Relaxed structures: Zn3PCl2I

In Zn3PCl2I, every P atom was replaced by N or As. Each began in the structure of Zn3PCl2I, and the atoms and the lattice relaxed within its symmetry.

Zn3PCl2I (Pm), relaxed in PBEsol (our DFT code):
{"group": "Pm", "cell": {"a": 6.652, "b": 4.005, "c": 6.695, "beta": 94.52}, "sites": [["Cl", "1a", 0.0371, 0, 0.6618], ["Cl", "1b", 0.2, 0.5, 0.0896], ["I", "1b", 0.5165, 0.5, 0.6215], ["P", "1a", 0.6998, 0, 0.1359], ["Zn", "1a", 0.0005, 0, 0.9994], ["Zn", "1a", 0.7332, 0, 0.477], ["Zn", "1b", 0.5634, 0.5, 0.034]]}

Zn3PCl2I (Pm), relaxed in PBEsol+D3(BJ) (SIESTA):
{"group": "Pm", "cell": {"a": 6.55, "b": 3.992, "c": 6.561, "beta": 94.84}, "sites": [["Cl", "1a", 0.0569, 0, 0.657], ["Cl", "1b", 0.1953, 0.5, 0.1118], ["I", "1b", 0.5077, 0.5, 0.6127], ["P", "1a", 0.6945, 0, 0.1304], ["Zn", "1a", 0.0022, 0, 0.999], ["Zn", "1a", 0.7408, 0, 0.4776], ["Zn", "1b", 0.5532, 0.5, 0.0304]]}

Zn3NCl2I (Pm), relaxed in PBEsol (our DFT code):
{"group": "Pm", "cell": {"a": 6.161, "b": 3.622, "c": 6.687, "beta": 91.97}, "sites": [["Cl", "1a", 0.6427, 0, 0.0171], ["Cl", "1b", 0.1183, 0.5, 0.1858], ["I", "1b", 0.6248, 0.5, 0.4971], ["N", "1a", 0.1279, 0, 0.7133], ["Zn", "1a", 0.0152, 0, 0.9804], ["Zn", "1a", 0.4399, 0, 0.7269], ["Zn", "1b", 0.0502, 0.5, 0.6299]]}

Zn3NCl2I (Pm), relaxed in PBEsol+D3(BJ) (SIESTA):
{"group": "Pm", "cell": {"a": 6.151, "b": 3.616, "c": 6.403, "beta": 91.83}, "sites": [["Cl", "1a", 0.64, 0, 0.041], ["Cl", "1b", 0.1286, 0.5, 0.1939], ["I", "1b", 0.6235, 0.5, 0.498], ["N", "1a", 0.1257, 0, 0.7022], ["Zn", "1a", 0.006, 0, 0.9754], ["Zn", "1a", 0.4359, 0, 0.7382], ["Zn", "1b", 0.0593, 0.5, 0.6017]]}

Zn3AsCl2I (Pm), relaxed in PBEsol (our DFT code):
{"group": "Pm", "cell": {"a": 6.715, "b": 4.098, "c": 6.807, "beta": 94.56}, "sites": [["As", "1a", 0.6978, 0, 0.1386], ["Cl", "1a", 0.0399, 0, 0.6631], ["Cl", "1b", 0.1973, 0.5, 0.0815], ["I", "1b", 0.5229, 0.5, 0.6239], ["Zn", "1a", 0.0041, 0, 0.9949], ["Zn", "1a", 0.7355, 0, 0.4868], ["Zn", "1b", 0.5529, 0.5, 0.0303]]}

Zn3AsCl2I (Pm), relaxed in PBEsol+D3(BJ) (SIESTA):
{"group": "Pm", "cell": {"a": 6.582, "b": 4.098, "c": 6.646, "beta": 95.42}, "sites": [["As", "1a", 0.6915, 0, 0.1318], ["Cl", "1a", 0.063, 0, 0.6595], ["Cl", "1b", 0.1913, 0.5, 0.1072], ["I", "1b", 0.5126, 0.5, 0.6118], ["Zn", "1a", 0.0073, 0, 0.9961], ["Zn", "1a", 0.743, 0, 0.4884], ["Zn", "1b", 0.5418, 0.5, 0.0244]]}

Zn3AsCl2I (Pm), held on the lattice of Zn3PCl2I, relaxed in r2SCAN (our DFT code):
{"group": "Pm", "cell": {"a": 6.718, "b": 4.031, "c": 6.751, "beta": 94.52}, "sites": [["As", "1a", 0.7012, 0, 0.1368], ["Cl", "1a", 0.0399, 0, 0.6612], ["Cl", "1b", 0.2004, 0.5, 0.0918], ["I", "1b", 0.5132, 0.5, 0.6197], ["Zn", "1a", 0.0082, 0, 0.9974], ["Zn", "1a", 0.7342, 0, 0.4856], ["Zn", "1b", 0.5534, 0.5, 0.0268]]}

Zn3AsCl2I (Pm), held on the lattice of Zn3PCl2I, relaxed in PBEsol (our DFT code):
{"group": "Pm", "cell": {"a": 6.652, "b": 4.005, "c": 6.695, "beta": 94.51}, "sites": [["As", "1a", 0.6996, 0, 0.1372], ["Cl", "1a", 0.0448, 0, 0.66], ["Cl", "1b", 0.1996, 0.5, 0.0936], ["I", "1b", 0.5121, 0.5, 0.6192], ["Zn", "1a", 0.0084, 0, 0.9962], ["Zn", "1a", 0.7355, 0, 0.4883], ["Zn", "1b", 0.5504, 0.5, 0.0246]]}

Zn3AsCl2I (Pm), held on the lattice of Zn3PCl2I, relaxed in PBEsol+D3(BJ) (SIESTA):
{"group": "Pm", "cell": {"a": 6.55, "b": 3.992, "c": 6.56, "beta": 94.81}, "sites": [["As", "1a", 0.6944, 0, 0.131], ["Cl", "1a", 0.0661, 0, 0.6541], ["Cl", "1b", 0.1924, 0.5, 0.1182], ["I", "1b", 0.5051, 0.5, 0.61], ["Zn", "1a", 0.0105, 0, 0.994], ["Zn", "1a", 0.7441, 0, 0.4892], ["Zn", "1b", 0.5379, 0.5, 0.0227]]}
